Relaxed point defects in Ca6N3HI2 (P-3m1)

Each is one defect in a periodic cell, named by the atoms that it adds and removes. Nearby atoms may have rearranged, and its site needn't be the most stable one. Unless it was free, the lattice is the bulk crystal's, which may come from another functional.

One interstitial N atom (Ca42H7I14N22, charge +1, atomic moments summing to 1.2 μB), loosely relaxed in r2SCAN:
85
Lattice="-7.4736 -6.4723 0 1.8684 -9.7084 0 -3.7368 0 20.3022" pbc="T T T"
Ca -5.571 -7.53 1.142
Ca -5.583 -14.016 1.164
Ca -3.714 -10.775 1.165
Ca 0.015 -10.776 1.156
Ca -1.845 -7.537 1.162
Ca -3.713 -4.3 1.167
Ca 0.016 -4.308 1.155
I -7.372 -8.575 3.533
I -5.592 -11.841 3.647
I -1.834 -11.83 3.64
I 0.03 -8.612 3.63
I -1.832 -5.372 3.645
I -3.715 -8.616 3.651
I -5.56 -5.381 3.71
Ca -1.57 -3.056 5.892
Ca -1.85 -9.706 6.045
Ca -3.815 -12.909 6.081
Ca -5.563 -9.724 6.091
Ca -3.76 -6.565 6.082
Ca -0.004 -6.46 6.053
Ca -7.47 -6.43 6.062
N -3.304 -4.034 6.934
N -5.632 -14.025 7.312
N -7.436 -10.787 7.276
N -3.694 -10.817 7.292
N -5.632 -7.581 7.306
N -1.904 -7.511 7.292
N -1.843 -1.038 7.267
N -4.157 -4.59 7.682
Ca -5.578 -11.878 8.54
Ca -7.475 -8.674 8.516
Ca -3.75 -8.615 8.541
Ca -0.039 -8.611 8.495
Ca -1.753 -5.422 8.518
Ca -3.687 -2.033 8.512
Ca -5.91 -5.58 8.692
H -1.948 -3.292 9.992
H -3.836 -12.953 10.132
H -7.528 -12.906 10.068
H -5.624 -9.728 10.101
H -1.853 -9.74 10.057
H -3.789 -6.57 10.133
H -7.573 -6.529 10.125
Ca -3.768 -4.327 11.742
Ca -5.631 -14.012 11.79
Ca -7.49 -10.797 11.773
Ca -3.77 -10.809 11.767
Ca -5.618 -7.589 11.781
Ca -1.898 -7.553 11.769
Ca -9.362 -7.546 11.766
N -7.498 -8.645 12.95
N -5.627 -5.407 12.939
N -1.889 -5.404 12.944
N -3.759 -2.17 12.937
N -7.495 -15.111 12.951
N -5.632 -11.869 12.966
N -3.753 -8.646 12.956
Ca -7.497 -12.955 14.184
Ca -9.367 -9.716 14.163
Ca -5.618 -9.716 14.19
Ca -1.888 -9.717 14.171
Ca -7.488 -6.482 14.174
Ca -3.754 -6.475 14.174
Ca -5.62 -3.246 14.175
I -7.48 -10.796 16.606
I -3.716 -10.786 16.613
I -1.868 -7.56 16.607
I -9.362 -7.536 16.605
I -5.598 -7.54 16.607
I -7.481 -4.328 16.609
I -3.742 -4.31 16.604
Ca -9.328 -11.857 19.055
Ca -5.593 -11.859 19.052
Ca -7.457 -8.623 19.05
Ca -3.722 -8.621 19.053
Ca -9.327 -5.377 19.054
Ca -5.589 -5.385 19.051
Ca -3.721 -2.151 19.055
N -9.321 -16.167 20.266
N -7.457 -12.933 20.277
N -9.32 -9.699 20.269
N -5.589 -9.698 20.269
N -7.451 -6.457 20.269
N -3.715 -6.465 20.27
N -5.59 -3.228 20.265

One interstitial N atom (Ca42H7I14N22, charge +3), loosely relaxed in r2SCAN:
85
Lattice="-7.4736 -6.4723 0 1.8684 -9.7084 0 -3.7368 0 20.3022" pbc="T T T"
N -1.859 -9.706 0.013
N 1.427 -9.962 0.289
Ca -3.769 -10.769 1.231
Ca -5.601 -13.787 1.301
Ca -5.427 -7.643 1.281
Ca -1.828 -7.539 1.262
Ca -3.756 -4.357 1.253
Ca -0.003 -4.282 1.257
Ca -0.325 -10.97 1.428
I -7.484 -8.624 3.592
I 0.013 -8.641 3.583
I -5.632 -5.412 3.553
I -1.872 -5.383 3.637
I -5.628 -11.83 3.669
I -3.718 -8.632 3.654
I -1.952 -11.921 3.757
Ca -5.602 -9.695 6.135
Ca -1.862 -9.7 6.142
Ca -7.474 -6.467 6.123
Ca -3.736 -6.459 6.124
Ca -0.004 -6.468 6.13
Ca -1.862 -3.232 6.137
Ca -3.751 -12.949 6.156
N -5.608 -14.024 7.315
N -7.468 -10.781 7.315
N -3.737 -10.781 7.324
N -5.602 -7.542 7.306
N -1.866 -7.543 7.312
N -3.736 -4.314 7.32
N -1.86 -1.072 7.315
Ca -7.464 -8.624 8.547
Ca -3.729 -8.623 8.545
Ca 0.014 -8.628 8.547
Ca -1.862 -5.393 8.546
Ca -3.727 -2.159 8.549
Ca -5.602 -11.865 8.551
Ca -5.598 -5.401 8.551
H -7.46 -12.933 10.148
H -5.595 -9.69 10.149
H -1.855 -9.693 10.148
H -7.458 -6.465 10.149
H -3.718 -6.47 10.148
H -5.591 -3.225 10.149
H -1.854 -3.227 10.149
Ca -5.588 -14.002 11.749
Ca -7.454 -10.767 11.75
Ca -3.715 -10.758 11.746
Ca -3.716 -4.296 11.745
Ca -9.324 -7.53 11.75
Ca -5.584 -7.536 11.752
Ca -1.849 -7.535 11.751
N -7.453 -15.086 12.98
N -5.579 -11.846 12.972
N -7.448 -8.616 12.982
N -3.711 -8.616 12.986
N -5.578 -5.379 12.969
N -1.847 -5.377 12.978
N -3.706 -2.135 12.978
Ca -7.451 -6.457 14.146
Ca -5.566 -3.21 14.132
Ca -7.453 -12.926 14.152
Ca -9.312 -9.691 14.157
Ca -5.578 -9.7 14.162
Ca -1.841 -9.691 14.164
Ca -3.713 -6.464 14.152
I -7.369 -4.242 16.539
I -5.605 -7.519 16.636
I -3.699 -4.326 16.617
I -7.447 -10.77 16.655
I -3.683 -10.753 16.734
I -9.329 -7.524 16.708
I -1.837 -7.538 16.7
Ca -8.994 -5.192 18.869
Ca -9.315 -11.877 19.035
Ca -5.562 -11.804 19.039
Ca -7.487 -8.623 19.034
Ca -3.892 -8.517 19.011
Ca -3.713 -2.369 18.993
Ca -5.55 -5.392 19.063
N -10.753 -6.206 19.998
N -7.46 -12.941 20.3
N -9.343 -9.681 20.298
N -7.458 -6.457 20.28
N -3.71 -6.48 20.297
N -5.595 -3.217 20.294

One interstitial N atom (Ca42H7I14N22, charge -1), loosely relaxed in r2SCAN:
85
Lattice="-7.4736 -6.4723 0 1.8684 -9.7084 0 -3.7368 0 20.3022" pbc="T T T"
Ca -5.627 -14.04 1.208
Ca -3.755 -10.787 1.211
Ca -0.021 -10.795 1.215
Ca -5.63 -7.563 1.222
Ca -1.89 -7.559 1.222
Ca -3.765 -4.322 1.217
Ca -0.04 -4.31 1.203
I -5.677 -11.841 3.549
I -1.911 -11.86 3.601
I -0.039 -8.633 3.649
I -5.653 -5.397 3.611
I -7.531 -8.629 3.67
I -3.761 -8.628 3.664
I -1.929 -5.393 3.696
Ca -3.979 -12.823 5.948
Ca -5.633 -9.66 6.141
Ca -1.896 -9.742 6.135
Ca -7.485 -6.478 6.13
Ca -0.043 -6.503 6.143
Ca -3.726 -6.386 6.236
Ca -1.942 -3.33 6.231
N -4.226 -4.053 6.956
N -5.719 -14.043 7.307
N -7.401 -10.814 7.35
N -3.801 -10.717 7.302
N -5.622 -7.515 7.343
N -1.882 -1.144 7.33
N -1.826 -7.637 7.353
N -3.296 -4.597 7.812
Ca -5.58 -11.871 8.505
Ca -7.508 -8.675 8.547
Ca -0.004 -8.714 8.533
Ca -3.736 -8.604 8.534
Ca -5.596 -5.319 8.469
Ca -3.812 -2.244 8.462
Ca -1.633 -5.566 8.736
H -5.589 -3.259 10.116
H -7.398 -13.019 10.236
H -1.866 -9.769 10.207
H -5.57 -9.746 10.214
H -7.483 -6.481 10.193
H -3.652 -6.694 10.288
H -1.64 -3.22 10.288
Ca -3.688 -4.374 11.718
Ca -5.595 -14.067 11.756
Ca -7.418 -10.799 11.783
Ca -3.706 -10.812 11.768
Ca -9.306 -7.598 11.757
Ca -5.558 -7.598 11.765
Ca -1.851 -7.621 11.782
N -7.44 -15.144 13.008
N -5.561 -11.91 12.996
N -7.434 -8.666 13.021
N -3.696 -8.678 13.032
N -5.57 -5.435 12.967
N -1.834 -5.434 12.981
N -3.701 -2.211 12.972
Ca -7.442 -12.98 14.178
Ca -9.319 -9.751 14.178
Ca -1.828 -9.767 14.19
Ca -5.568 -9.741 14.196
Ca -7.441 -6.513 14.179
Ca -3.707 -6.496 14.177
Ca -5.565 -3.284 14.158
I -7.464 -10.822 16.647
I -3.73 -10.809 16.647
I -9.334 -7.566 16.648
I -1.856 -7.575 16.646
I -7.476 -4.345 16.642
I -3.732 -4.337 16.642
I -5.595 -7.577 16.65
Ca -9.363 -11.878 19.095
Ca -5.628 -11.877 19.093
Ca -7.492 -8.641 19.1
Ca -3.757 -8.639 19.097
Ca -9.358 -5.404 19.097
Ca -5.63 -5.409 19.096
Ca -3.756 -2.167 19.09
N -7.495 -12.953 20.29
N -9.369 -9.717 20.29
N -5.623 -9.714 20.295
N -1.887 -9.723 20.288
N -7.494 -6.485 20.299
N -3.765 -6.478 20.296
N -5.631 -3.244 20.291

One interstitial N atom (Ca42H7I14N22, charge -3), loosely relaxed in r2SCAN:
85
Lattice="-7.4736 -6.4723 0 1.8684 -9.7084 0 -3.7368 0 20.3022" pbc="T T T"
Ca -5.605 -14.02 1.17
Ca -3.734 -10.784 1.171
Ca -0.001 -10.782 1.174
Ca -5.607 -7.548 1.17
Ca -1.863 -7.549 1.169
Ca -3.734 -4.308 1.17
Ca 0.003 -4.309 1.17
I -5.604 -11.869 3.572
I -1.865 -11.875 3.576
I -7.473 -8.629 3.579
I -3.739 -8.616 3.57
I 0.005 -8.622 3.577
I -5.602 -5.385 3.573
I -1.868 -5.383 3.573
Ca -3.753 -12.966 6.109
Ca -5.576 -9.705 6.105
Ca -1.89 -9.712 6.114
Ca -3.738 -6.468 6.083
Ca -7.474 -6.446 6.113
Ca -0.014 -6.44 6.105
Ca -1.851 -3.241 6.115
N -5.655 -14 7.232
N -3.73 -10.831 7.24
N -7.43 -10.747 7.236
N -5.641 -7.557 7.153
N -1.835 -7.569 7.157
N -3.73 -4.27 7.156
N -1.87 -1.073 7.268
Ca -5.601 -11.861 8.493
Ca -7.457 -8.638 8.484
Ca 0.005 -8.61 8.486
Ca -3.749 -2.16 8.484
Ca -3.735 -8.448 8.575
Ca -5.45 -5.481 8.576
Ca -2.023 -5.48 8.577
N -3.735 -6.469 9.854
H -7.411 -12.948 10.069
H -3.772 -12.888 10.07
H -5.635 -9.764 10.069
H -1.845 -9.787 10.073
H -7.547 -6.444 10.069
H -1.807 -3.178 10.07
Ca -5.635 -14.026 11.73
Ca -7.467 -10.757 11.73
Ca -3.719 -10.81 11.731
Ca -9.343 -7.552 11.705
Ca -5.413 -7.436 11.657
Ca -2.068 -7.435 11.651
Ca -3.739 -4.534 11.663
H -3.738 -6.474 12.215
N -7.465 -15.124 12.95
N -5.604 -11.866 12.93
N -7.496 -8.629 12.945
N -3.721 -2.143 12.941
N -3.747 -8.804 13.069
N -5.753 -5.301 13.064
N -1.715 -5.317 13.06
Ca -7.464 -12.966 14.094
Ca -9.342 -9.697 14.094
Ca -5.627 -9.716 14.096
Ca -1.853 -9.714 14.094
Ca -7.483 -6.483 14.095
Ca -5.597 -3.215 14.094
Ca -3.739 -6.477 14.152
I -5.605 -7.554 16.643
I -1.868 -7.543 16.648
I -3.736 -4.317 16.642
I -7.472 -10.79 16.653
I -3.747 -10.788 16.652
I -9.339 -7.552 16.652
I -7.477 -4.308 16.654
Ca -9.344 -11.862 19.042
Ca -5.607 -11.865 19.042
Ca -7.475 -8.628 19.044
Ca -3.736 -8.63 19.041
Ca -9.341 -5.39 19.045
Ca -5.608 -5.39 19.044
Ca -3.742 -2.153 19.042
N -7.475 -12.941 20.265
N -9.343 -9.705 20.261
N -5.604 -9.704 20.261
N -1.869 -9.705 20.263
N -7.473 -6.469 20.266
N -3.736 -6.469 20.259
N -5.604 -3.233 20.265

One interstitial N atom (Ca42H7I14N22, charge +2, atomic moments summing to 0.6 μB), loosely relaxed in r2SCAN:
85
Lattice="-7.4736 -6.4723 0 1.8684 -9.7084 0 -3.7368 0 20.3022" pbc="T T T"
Ca -3.719 -10.785 1.149
Ca 0.009 -10.777 1.149
Ca -5.577 -7.532 1.132
Ca 0.013 -4.308 1.148
Ca -5.588 -14.019 1.16
Ca -1.849 -7.544 1.153
Ca -3.717 -4.304 1.158
I -7.372 -8.575 3.538
I -3.71 -8.639 3.622
I 0.021 -8.62 3.648
I -1.837 -11.866 3.661
I -5.601 -11.845 3.653
I -5.558 -5.363 3.728
I -1.854 -5.374 3.696
Ca -1.54 -3.054 5.87
Ca -1.86 -9.731 6.036
Ca -3.738 -6.672 5.997
Ca -0.003 -6.469 6.046
Ca -3.857 -12.886 6.062
Ca -5.555 -9.732 6.082
Ca -7.455 -6.42 6.055
N -3.328 -4.041 6.933
N -5.634 -14.036 7.325
N -7.44 -10.774 7.273
N -3.707 -10.811 7.307
N -5.606 -7.536 7.3
N -1.902 -7.516 7.283
N -1.877 -1.092 7.283
N -4.157 -4.589 7.633
Ca -7.507 -8.687 8.54
Ca -0.055 -8.599 8.511
Ca -1.729 -5.444 8.533
Ca -5.589 -11.87 8.552
Ca -3.746 -8.596 8.56
Ca -3.728 -1.945 8.602
Ca -5.932 -5.577 8.721
H -7.505 -12.933 10.043
H -1.868 -9.695 10.047
H -5.548 -3.289 10.016
H -1.964 -3.297 9.96
H -5.622 -9.713 10.073
H -7.606 -6.539 10.095
H -3.779 -6.53 10.089
Ca -5.641 -14.024 11.811
Ca -7.482 -10.797 11.795
Ca -3.759 -10.783 11.797
Ca -5.613 -7.583 11.804
Ca -9.348 -7.538 11.795
Ca -1.894 -7.549 11.792
Ca -3.758 -4.323 11.754
N -5.618 -11.871 12.95
N -5.629 -5.402 12.933
N -1.883 -5.401 12.947
N -3.751 -2.158 12.932
N -7.49 -15.103 12.958
N -7.49 -8.642 12.952
N -3.75 -8.639 12.962
Ca -7.493 -12.948 14.201
Ca -9.36 -9.714 14.179
Ca -5.617 -9.715 14.206
Ca -1.879 -9.71 14.196
Ca -7.484 -6.48 14.197
Ca -3.751 -6.468 14.189
Ca -5.607 -3.243 14.18
I -7.479 -10.788 16.607
I -3.739 -10.789 16.608
I -9.343 -7.552 16.606
I -5.601 -7.546 16.609
I -1.875 -7.544 16.609
I -7.472 -4.308 16.607
I -3.737 -4.313 16.604
Ca -9.333 -11.859 19.049
Ca -5.596 -11.861 19.044
Ca -7.461 -8.625 19.044
Ca -3.724 -8.622 19.046
Ca -9.33 -5.379 19.044
Ca -5.596 -5.386 19.047
Ca -3.728 -2.147 19.046
N -9.326 -16.167 20.27
N -7.46 -12.94 20.277
N -9.329 -9.701 20.268
N -5.593 -9.7 20.268
N -7.455 -6.459 20.274
N -3.722 -6.466 20.277
N -5.594 -3.23 20.27

One interstitial I atom (Ca42H7I15N21, charge +1), relaxed in r2SCAN:
85
Lattice="-7.4736 -6.4723 0 1.8684 -9.7084 0 -3.7368 0 20.3022" pbc="T T T"
N -3.722 -12.944 0.083
N -5.587 -9.698 0.086
N -1.845 -9.699 0.102
N -7.44 -6.468 0.083
N -3.714 -6.451 0.082
N 0.026 -6.463 0.087
N -1.846 -3.231 0.09
Ca -5.57 -14.015 1.311
Ca -3.72 -10.774 1.31
Ca 0.025 -10.785 1.31
Ca -5.584 -7.535 1.311
Ca -1.837 -7.535 1.31
Ca -3.717 -4.313 1.316
Ca 0.023 -4.307 1.311
I -5.586 -11.858 3.714
I -1.85 -11.848 3.732
I -7.452 -8.611 3.718
I -3.703 -8.619 3.71
I 0.02 -8.624 3.743
I -5.584 -5.398 3.734
I -1.839 -5.39 3.737
Ca -5.581 -9.695 6.088
Ca -3.724 -12.943 6.151
Ca -1.824 -9.687 6.181
Ca -3.701 -6.466 6.152
Ca 0.017 -6.485 6.179
Ca -7.471 -6.446 6.182
Ca -1.85 -3.217 6.153
N -7.45 -10.756 7.308
N -3.729 -10.785 7.306
N -5.566 -7.546 7.306
N -5.593 -14.016 7.424
N -1.836 -7.541 7.429
N -3.715 -4.303 7.362
N -1.85 -1.059 7.428
Ca -5.615 -11.816 8.519
Ca -3.726 -8.672 8.517
Ca -7.395 -8.602 8.517
Ca -5.563 -5.424 8.537
Ca -1.813 -5.339 8.538
Ca -3.762 -2.142 8.54
Ca 0.026 -8.62 8.694
H -7.43 -12.484 10.082
H -2.248 -9.911 10.091
H -7.066 -6.678 10.087
H -5.586 -9.691 10.215
H -3.73 -6.433 10.247
H -5.564 -3.234 10.24
H -1.879 -3.242 10.239
N -7.461 -15.084 11.439
Ca -5.392 -13.902 11.609
Ca -9.34 -7.764 11.614
Ca -2.05 -7.424 11.61
Ca -7.449 -10.778 11.725
Ca -3.728 -10.768 11.727
Ca -5.599 -7.547 11.726
Ca -3.723 -4.304 11.795
N -5.593 -11.827 13.042
N -7.43 -8.629 13.038
N -3.737 -8.634 13.045
N -5.554 -5.42 13.024
N -1.837 -5.331 13.019
N -3.772 -2.158 13.021
I -7.457 -15.095 13.47
Ca -5.589 -9.697 14.192
Ca -9.379 -9.598 14.225
Ca -3.604 -6.466 14.226
Ca -5.648 -3.321 14.229
Ca -7.469 -12.387 14.41
Ca -2.322 -9.979 14.418
Ca -6.973 -6.727 14.412
I -1.814 -7.555 16.631
I -9.327 -7.522 16.633
I -7.475 -4.336 16.63
I -3.715 -4.301 16.644
I -3.798 -10.849 16.835
I -7.463 -10.68 16.836
I -5.484 -7.579 16.833
Ca -9.334 -11.864 19.201
Ca -5.599 -11.872 19.23
Ca -7.455 -8.601 19.228
Ca -3.695 -8.63 19.228
Ca -9.319 -5.385 19.189
Ca -5.583 -5.368 19.2
Ca -3.704 -2.157 19.2

One interstitial I atom (Ca42H7I15N21, charge -1), loosely relaxed in r2SCAN:
85
Lattice="-7.4736 -6.4723 0 1.8684 -9.7084 0 -3.7368 0 20.3022" pbc="T T T"
Ca -5.597 -14.021 1.148
Ca -3.738 -10.775 1.148
Ca 0.001 -10.78 1.139
Ca -0.005 -4.314 1.149
Ca -5.602 -7.545 1.151
Ca -1.867 -7.545 1.152
Ca -3.736 -4.314 1.153
I -5.603 -11.86 3.519
I -1.863 -11.856 3.517
I -7.472 -8.623 3.517
I 0.005 -8.628 3.52
I -3.734 -8.617 3.553
I -5.602 -5.392 3.554
I -1.877 -5.386 3.555
Ca -3.72 -12.919 5.916
Ca -5.632 -9.702 5.911
Ca -1.83 -9.721 5.939
Ca -7.508 -6.487 5.947
Ca 0.01 -6.491 5.916
Ca -1.869 -3.184 5.944
Ca -3.74 -6.466 6.053
N -5.653 -13.994 7.101
N -3.733 -10.837 7.103
N -7.427 -10.748 7.106
N -5.666 -7.578 7.083
N -1.814 -7.591 7.076
N -3.723 -4.238 7.086
N -1.87 -1.07 7.166
Ca -3.743 -8.842 8.271
Ca -5.798 -5.268 8.286
Ca -1.677 -5.275 8.276
Ca -5.601 -11.858 8.376
Ca -7.438 -8.593 8.393
Ca -0.047 -8.612 8.396
Ca -3.72 -2.193 8.396
I -3.737 -6.464 9.878
H -7.407 -12.852 10.003
H -3.859 -12.936 9.998
H -5.553 -9.812 9.999
H -1.888 -9.843 10.025
H -7.568 -6.366 10.023
H -1.737 -3.19 10.021
Ca -5.618 -14.017 11.809
Ca -7.47 -10.775 11.81
Ca -3.735 -10.792 11.811
Ca -9.348 -7.549 11.796
Ca -5.58 -7.513 12.013
Ca -1.907 -7.531 12.014
Ca -3.731 -4.358 12.019
H -3.737 -6.474 12.33
N -7.497 -15.114 13.041
N -5.603 -11.864 13.006
N -7.479 -8.603 13.03
N -3.715 -2.167 13.032
N -3.744 -8.818 13.194
N -5.774 -5.294 13.186
N -1.699 -5.303 13.183
Ca -7.421 -12.925 14.249
Ca -5.615 -9.764 14.246
Ca -5.648 -3.198 14.245
Ca -1.87 -9.77 14.256
Ca -9.284 -9.675 14.252
Ca -3.741 -6.477 14.312
Ca -7.532 -6.436 14.256
I -7.475 -10.788 16.699
I -3.748 -10.785 16.701
I -5.616 -7.561 16.67
I -1.857 -7.552 16.676
I -9.342 -7.549 16.693
I -7.482 -4.307 16.697
I -3.732 -4.306 16.672
Ca -9.348 -11.863 19.059
Ca -5.609 -11.864 19.066
Ca -7.474 -8.624 19.062
Ca -3.736 -8.622 19.057
Ca -9.342 -5.387 19.062
Ca -5.605 -5.393 19.056
Ca -3.74 -2.158 19.062
N -7.475 -12.94 20.263
N -9.344 -9.704 20.261
N -5.605 -9.7 20.259
N -1.866 -9.704 20.259
N -7.473 -6.468 20.264
N -3.737 -6.469 20.26
N -5.607 -3.236 20.262

One interstitial H atom (Ca42H8I14N21, charge +1), loosely relaxed in r2SCAN:
85
Lattice="-7.4736 -6.4723 0 1.8684 -9.7084 0 -3.7368 0 20.3022" pbc="T T T"
Ca -5.601 -14.024 1.184
Ca -3.735 -10.793 1.179
Ca -0.006 -10.788 1.183
Ca -5.605 -7.544 1.179
Ca -1.867 -7.544 1.183
Ca -3.734 -4.312 1.191
Ca -0.005 -4.312 1.179
I -5.623 -11.859 3.644
I -3.731 -8.66 3.646
I -7.454 -8.609 3.644
I -1.864 -11.882 3.716
I -0.01 -8.626 3.657
I -5.601 -5.387 3.714
I -1.877 -5.382 3.721
Ca -3.89 -12.86 6.073
Ca -5.603 -9.709 6.112
Ca -1.859 -9.725 6.088
Ca -3.735 -6.647 6.077
Ca -7.468 -6.456 6.084
Ca -0.013 -6.479 6.088
Ca -1.714 -3.148 6.077
H -3.736 -4.314 6.161
N -3.737 -4.311 7.215
N -5.607 -14.014 7.316
N -7.473 -10.782 7.317
N -3.744 -10.796 7.32
N -5.599 -7.551 7.316
N -1.874 -7.563 7.311
N -1.852 -1.076 7.311
Ca 0.004 -8.629 8.533
Ca -5.651 -5.42 8.517
Ca -1.819 -5.428 8.513
Ca -3.725 -2.102 8.51
Ca -5.627 -11.858 8.563
Ca -3.731 -8.657 8.556
Ca -7.448 -8.619 8.557
H -3.733 -6.38 10.043
H -5.524 -3.285 10.038
H -1.949 -3.281 10.043
H -7.494 -12.927 10.082
H -5.604 -9.707 10.098
H -1.872 -9.738 10.084
H -7.449 -6.463 10.081
Ca -5.61 -14.034 11.776
Ca -7.474 -10.793 11.777
Ca -3.74 -10.783 11.777
Ca -9.356 -7.548 11.778
Ca -5.616 -7.545 11.778
Ca -1.863 -7.538 11.779
Ca -3.743 -4.311 11.77
N -7.478 -8.63 12.95
N -3.734 -8.626 12.946
N -7.476 -15.104 12.957
N -5.607 -11.872 12.951
N -5.612 -5.392 12.964
N -1.867 -5.392 12.962
N -3.74 -2.15 12.963
Ca -7.478 -12.946 14.187
Ca -9.347 -9.706 14.183
Ca -5.602 -9.707 14.175
Ca -1.87 -9.704 14.189
Ca -7.476 -6.473 14.187
Ca -3.739 -6.467 14.181
Ca -5.603 -3.233 14.185
I -7.476 -10.789 16.619
I -3.737 -10.787 16.621
I -9.343 -7.552 16.624
I -1.869 -7.552 16.622
I -5.611 -7.548 16.62
I -7.47 -4.313 16.624
I -3.74 -4.309 16.628
Ca -9.346 -11.865 19.073
Ca -5.607 -11.864 19.072
Ca -7.476 -8.627 19.073
Ca -3.741 -8.629 19.071
Ca -9.346 -5.392 19.071
Ca -5.608 -5.396 19.073
Ca -3.738 -2.155 19.073
N -7.471 -12.947 20.29
N -9.342 -9.707 20.291
N -5.608 -9.706 20.292
N -1.872 -9.706 20.291
N -7.476 -6.466 20.294
N -3.737 -6.472 20.293
N -5.609 -3.237 20.291

One interstitial H atom (Ca42H8I14N21, charge -1), loosely relaxed in r2SCAN:
85
Lattice="-7.4736 -6.4723 0 1.8684 -9.7084 0 -3.7368 0 20.3022" pbc="T T T"
Ca -5.606 -14.022 1.206
Ca -3.739 -10.787 1.201
Ca 0.002 -10.786 1.206
Ca -5.602 -7.554 1.2
Ca -1.866 -7.553 1.206
Ca -3.736 -4.316 1.204
Ca 0.003 -4.312 1.202
I -5.624 -11.876 3.635
I -1.858 -11.845 3.614
I -7.47 -8.605 3.637
I -3.729 -8.637 3.639
I -5.625 -5.406 3.609
I -1.853 -5.404 3.61
I 0.007 -8.63 3.659
Ca -3.752 -12.943 6.068
Ca -5.605 -9.711 6.124
Ca -1.863 -9.732 6.146
Ca -7.456 -6.456 6.148
Ca -3.731 -6.488 6.069
Ca -0.021 -6.47 6.145
Ca -1.859 -3.23 6.07
N -3.739 -4.317 7.064
N -5.607 -14.024 7.314
N -7.485 -10.781 7.296
N -3.739 -10.805 7.299
N -1.866 -7.555 7.315
N -5.589 -7.545 7.298
N -1.867 -1.08 7.314
Ca -5.603 -11.873 8.527
Ca -7.474 -8.631 8.523
Ca -3.727 -8.629 8.523
Ca 0.007 -8.633 8.544
Ca -5.494 -5.341 8.537
Ca -1.97 -5.331 8.533
Ca -3.737 -2.276 8.535
H -3.736 -4.315 9.691
H -7.509 -12.953 10.169
H -4.108 -12.728 10.203
H -5.606 -9.715 10.175
H -1.845 -9.739 10.169
H -3.739 -6.904 10.201
H -7.459 -6.438 10.171
H -1.492 -3.027 10.203
Ca -5.616 -14.005 11.753
Ca -7.467 -10.76 11.767
Ca -3.765 -10.79 11.767
Ca -9.319 -7.556 11.755
Ca -5.589 -7.571 11.769
Ca -1.883 -7.569 11.752
Ca -3.735 -4.314 11.828
N -7.473 -15.104 12.989
N -5.606 -11.866 13.026
N -7.466 -8.63 13.032
N -3.735 -8.632 13.029
N -5.614 -5.4 12.994
N -1.854 -5.404 12.996
N -3.737 -2.146 12.994
Ca -7.472 -12.947 14.175
Ca -9.338 -9.706 14.184
Ca -5.6 -9.711 14.197
Ca -1.864 -9.711 14.173
Ca -7.47 -6.467 14.173
Ca -3.734 -6.476 14.186
Ca -5.611 -3.234 14.188
I -9.329 -7.557 16.649
I -1.876 -7.559 16.648
I -3.725 -4.323 16.647
I -7.481 -10.775 16.656
I -3.74 -10.769 16.656
I -5.604 -7.556 16.653
I -7.475 -4.328 16.655
Ca -9.345 -11.871 19.085
Ca -5.606 -11.865 19.086
Ca -7.472 -8.63 19.088
Ca -3.736 -8.631 19.088
Ca -9.346 -5.395 19.087
Ca -5.604 -5.395 19.087
Ca -3.741 -2.155 19.086
N -7.475 -12.945 20.289
N -9.343 -9.71 20.286
N -5.603 -9.709 20.294
N -1.869 -9.708 20.296
N -7.473 -6.472 20.289
N -3.737 -6.474 20.293
N -5.605 -3.236 20.291

One interstitial Ca atom (Ca43H7I14N21, charge +2), relaxed in r2SCAN:
85
Lattice="-7.4736 -6.4723 0 1.8684 -9.7084 0 -3.7368 0 20.3022" pbc="T T T"
Ca -5.612 -14.016 1.159
Ca -3.737 -10.795 1.158
Ca 0.002 -10.787 1.168
Ca -5.606 -7.552 1.156
Ca -1.864 -7.551 1.155
Ca -3.735 -4.312 1.155
Ca 0.014 -4.309 1.157
I -3.73 -8.654 3.63
I -5.639 -5.385 3.626
I -1.84 -5.363 3.622
I -5.603 -11.858 3.674
I -1.863 -11.885 3.667
I -7.458 -8.626 3.675
I -0.022 -8.623 3.672
Ca -3.732 -6.47 5.771
Ca -3.723 -12.974 6.033
Ca -1.856 -9.76 6.039
Ca -5.577 -9.689 6.032
Ca -7.525 -6.457 6.04
Ca -0.023 -6.456 6.027
Ca -1.835 -3.202 6.038
N -7.378 -10.693 7.244
N -5.737 -13.991 7.255
N -3.703 -10.904 7.25
N -1.87 -1.079 7.279
N -5.55 -7.453 7.396
N -1.974 -7.521 7.387
N -3.691 -4.397 7.37
Ca -3.74 -6.454 8.408
Ca -5.598 -11.861 8.485
Ca -0.119 -8.63 8.516
Ca -7.418 -8.522 8.521
Ca -3.667 -2.259 8.522
Ca -3.692 -9.138 8.605
Ca -6.083 -5.17 8.605
Ca -1.423 -5.11 8.6
H -1.91 -9.854 10.047
H -1.707 -3.204 10.043
H -3.874 -12.962 10.059
H -7.408 -12.814 10.065
H -5.514 -9.824 10.059
H -7.594 -6.352 10.054
H -3.74 -6.473 10.535
Ca -9.343 -7.545 11.809
Ca -5.63 -13.999 11.852
Ca -7.452 -10.776 11.853
Ca -3.746 -10.809 11.853
Ca -5.582 -7.539 11.86
Ca -1.895 -7.529 11.861
Ca -3.745 -4.339 11.858
N -7.484 -15.099 12.981
N -5.606 -11.862 13.026
N -7.471 -8.619 12.981
N -3.738 -8.637 13.012
N -5.615 -5.385 13.009
N -1.862 -5.385 13.011
N -3.732 -2.163 12.978
Ca -7.476 -12.94 14.249
Ca -9.341 -9.698 14.227
Ca -5.604 -9.703 14.249
Ca -1.863 -9.71 14.228
Ca -7.48 -6.469 14.227
Ca -5.606 -3.235 14.247
Ca -3.74 -6.468 14.259
I -7.48 -10.781 16.643
I -3.739 -10.784 16.642
I -9.335 -7.553 16.636
I -1.869 -7.551 16.646
I -5.613 -7.544 16.645
I -7.476 -4.318 16.645
I -3.73 -4.31 16.643
Ca -9.344 -11.866 19.063
Ca -5.605 -11.865 19.068
Ca -7.474 -8.63 19.07
Ca -3.738 -8.633 19.069
Ca -9.344 -5.393 19.07
Ca -5.604 -5.39 19.07
Ca -3.74 -2.153 19.069
N -7.475 -12.944 20.289
N -9.34 -9.708 20.287
N -5.604 -9.711 20.293
N -1.87 -9.707 20.294
N -7.473 -6.472 20.291
N -3.736 -6.47 20.288
N -5.602 -3.233 20.293
